Relaxed surfaces of LaY3Se4 (P63/mmc)

Miller indices refer to the conventional cell with roughly a = 4.1 Å, c = 27.6 Å. A slab's termination, or an adsorbate's site, needn't be the most stable one. Unless it was free, the lattice is the bulk crystal's, which may come from another functional.

A (10-11) slab (6 La, 24 Se and 18 Y atoms), relaxed in r2SCAN+rVV10 with the first 27 atoms held:
48
Lattice="4.0807 0 0 2.0404 27.696 0 0 0 30.2446" pbc="T T F"
Se 4.081 17.604 12.245
Y 4.081 2.069 12.622
Se 2.04 10.935 12.575
Se 4.081 21.459 12.741
Y 2.04 15.842 13.206
Y 4.081 26.343 13.37
Y 4.081 9.149 13.533
Se 2.04 3.531 13.998
Y 2.04 22.922 14.117
Se 4.081 14.055 14.164
Se 2.04 7.386 14.494
Se 4.081 0.132 14.749
La 4.081 19.231 14.83
Y 2.04 12.27 15.122
La 4.081 5.308 15.414
Se 4.081 24.407 15.496
Se 2.04 17.153 15.751
Y 2.04 1.618 16.127
Se 4.081 10.484 16.08
Se 2.04 21.009 16.247
Y 4.081 15.391 16.712
Y 2.04 25.892 16.875
Y 2.04 8.698 17.038
Se 4.081 3.08 17.503
Y 4.081 22.471 17.622
Se 2.04 13.604 17.669
Se 4.081 6.935 17.999
La 4.081 19.991 8.116
Se 2.04 17.83 8.585
Se 4.081 25.452 8.608
Se 2.04 21.921 9.094
Y 4.081 16.306 9.864
Y 2.04 26.686 10.001
Se 2.04 14.368 10.504
Y 4.081 23.314 10.487
Se 2.04 0.756 11.104
La 2.04 19.646 11.267
Y 4.081 12.807 11.788
Se 2.04 24.805 11.99
Se 4.081 27.288 18.37
Y 4.081 11.722 18.462
La 2.04 4.851 18.975
Y 4.081 1.268 19.526
Se 2.04 10.157 19.749
Y 4.081 8.214 20.391
Se 2.04 2.456 21.132
Se 2.04 6.656 21.647
La 4.081 4.47 22.074

A (10-12) slab (6 La, 24 Se and 18 Y atoms), relaxed in r2SCAN+rVV10 with the first 24 atoms held:
48
Lattice="4.0807 0 0 0 28.3643 0 0 0 28.1892" pbc="T T F"
Se 2.04 2.127 11.899
Se 0 16.309 11.899
Y 0 7.759 12.132
Se 0 27.026 12.224
Se 2.04 23.539 12.543
Y 2.04 14.441 12.635
Se 2.04 5.891 12.868
Se 0 20.073 12.868
Se 0 12.55 13.365
La 0 3.715 13.524
Y 2.04 28.33 13.776
Y 2.04 10.66 14.095
Y 0 24.842 14.095
Y 2.04 21.354 14.414
La 0 17.604 14.665
Se 0 8.769 14.825
Se 0 1.246 15.322
Se 2.04 15.428 15.322
Y 2.04 6.878 15.554
Se 2.04 26.145 15.646
Se 0 22.658 15.965
Y 0 13.56 16.057
Se 0 5.01 16.29
Se 2.04 19.193 16.29
La 0 19.192 8.116
Se 2.04 16.985 8.303
Se 0 24.475 9.196
Se 2.04 20.978 9.345
Y 0 15.312 9.378
Se 2.04 13.303 9.784
Y 0 0.732 10.479
Y 2.04 25.723 10.573
Y 0 11.567 10.856
Y 0 22.225 10.885
Se 2.04 9.544 11.163
La 2.04 18.449 11.194
La 2.04 2.87 16.995
Se 2.04 11.776 17.027
Y 0 9.752 17.333
Y 0 27.458 17.304
Y 2.04 23.96 17.616
Y 0 20.587 17.71
Se 2.04 8.017 18.405
Se 2.04 0.342 18.844
Y 0 6.008 18.812
Se 0 25.209 18.993
Se 2.04 4.334 19.886
La 0 2.128 20.073

A (10-13) slab (8 La, 32 Se and 24 Y atoms), relaxed in r2SCAN+rVV10 with the first 41 atoms held:
64
Lattice="4.0807 0 0 2.0404 29.4445 0 0 0 32.3737" pbc="T T F"
Y 4.081 6.343 12.252
La 2.04 17.1 12.615
Se 2.04 4.402 12.765
Y 4.081 20.854 12.801
Y 2.04 24.355 12.89
Se 4.081 14.862 13.014
Y 4.081 27.856 12.978
La 4.081 2.165 13.165
Y 2.04 12.921 13.528
Se 4.081 10.959 14.033
Se 4.081 18.488 14.414
Y 2.04 8.996 14.538
Se 2.04 21.968 14.494
Se 4.081 25.469 14.583
Se 2.04 28.948 14.663
Se 4.081 7.034 15.044
Y 2.04 5.071 15.549
La 4.081 15.827 15.912
Se 4.081 3.13 16.062
Y 2.04 19.581 16.098
Y 4.081 23.082 16.187
Se 2.04 13.59 16.311
Y 2.04 26.583 16.275
La 2.04 0.893 16.462
Y 4.081 11.649 16.825
Se 2.04 9.686 17.33
Se 2.04 17.216 17.711
Y 4.081 7.724 17.835
Se 4.081 20.696 17.791
Se 2.04 24.196 17.88
Se 4.081 27.676 17.96
Se 2.04 5.761 18.341
Y 4.081 3.798 18.846
La 2.04 14.555 19.209
Se 2.04 1.858 19.359
Y 4.081 18.309 19.395
Y 2.04 21.81 19.484
Se 4.081 12.317 19.608
Y 4.081 25.311 19.572
La 2.04 29.065 19.759
Y 2.04 10.376 20.122
Se 4.081 20.936 7.955
Se 2.04 16.056 9.544
La 4.081 18.364 9.459
Y 2.04 21.907 9.571
Y 4.081 14.215 10.379
Se 2.04 12.166 10.576
Se 4.081 23.338 11.115
Se 2.04 19.704 11.185
Y 4.081 10.282 11.406
Se 2.04 8.241 11.537
Se 4.081 8.481 20.836
Y 2.04 6.443 20.966
Se 2.04 19.307 21.156
Se 4.081 23.014 21.215
Se 2.04 26.376 21.262
Se 4.081 4.556 21.794
Y 2.04 2.501 21.992
Y 4.081 20.694 22.68
Se 4.081 0.672 22.82
La 4.081 27.835 22.913
Y 2.04 24.124 23.155
Se 2.04 21.566 24.335
Se 4.081 25.387 24.534

A (10-16) slab (8 La, 32 Se and 24 Y atoms), relaxed in r2SCAN+rVV10:
64
Lattice="4.0807 0 0 0 34.7014 0 0 0 27.4619" pbc="T T F"
Y 0 1.317 8.23
Se 0 33.234 8.846
Se 0 7.025 9.053
Se 0 11.012 9.073
La 2.04 4.693 9.182
Se 2.04 24.166 9.182
Se 0 15 9.335
Se 0 19.045 9.307
Y 2.04 9.016 9.576
Y 2.04 12.947 9.731
Y 2.04 17.062 9.729
La 2.04 21.267 9.84
Se 2.04 1.783 10.048
Y 0 30.61 9.987
Se 0 27.828 10.411
Y 2.04 33.775 10.795
Y 0 24.984 10.888
Se 2.04 31.057 11.774
Se 0 22.16 11.858
La 0 2.61 12.036
Y 0 6.884 11.973
Y 0 10.864 12.019
Se 2.04 4.882 12.217
Y 0 14.874 12.303
Se 2.04 8.852 12.407
Y 2.04 28.254 12.419
Se 2.04 12.852 12.54
Se 2.04 16.872 12.457
La 0 19.116 12.49
Se 0 34.347 12.8
Se 2.04 25.455 13.003
Y 0 31.618 13.653
Y 2.04 22.669 13.809
Se 0 28.832 14.459
Se 2.04 19.94 14.662
Se 0 6.734 14.922
La 2.04 0.469 14.972
Se 0 2.713 15.005
Y 0 26.032 15.043
Se 0 10.733 15.055
Y 2.04 4.712 15.159
Se 0 14.704 15.245
Y 2.04 8.721 15.443
La 2.04 16.976 15.426
Y 2.04 12.702 15.489
Se 2.04 32.127 15.604
Se 0 23.23 15.688
Y 2.04 29.303 16.574
Y 0 20.512 16.667
Se 2.04 26.459 17.051
Se 0 17.803 17.414
Y 2.04 23.677 17.475
La 0 33.02 17.622
Y 0 2.524 17.733
Y 0 6.639 17.731
Y 0 10.57 17.886
Se 2.04 4.585 18.127
Se 2.04 0.541 18.155
La 0 14.892 18.28
Se 0 30.121 18.28
Se 2.04 8.573 18.389
Se 2.04 12.561 18.409
Se 2.04 21.053 18.616
Y 2.04 18.269 19.232
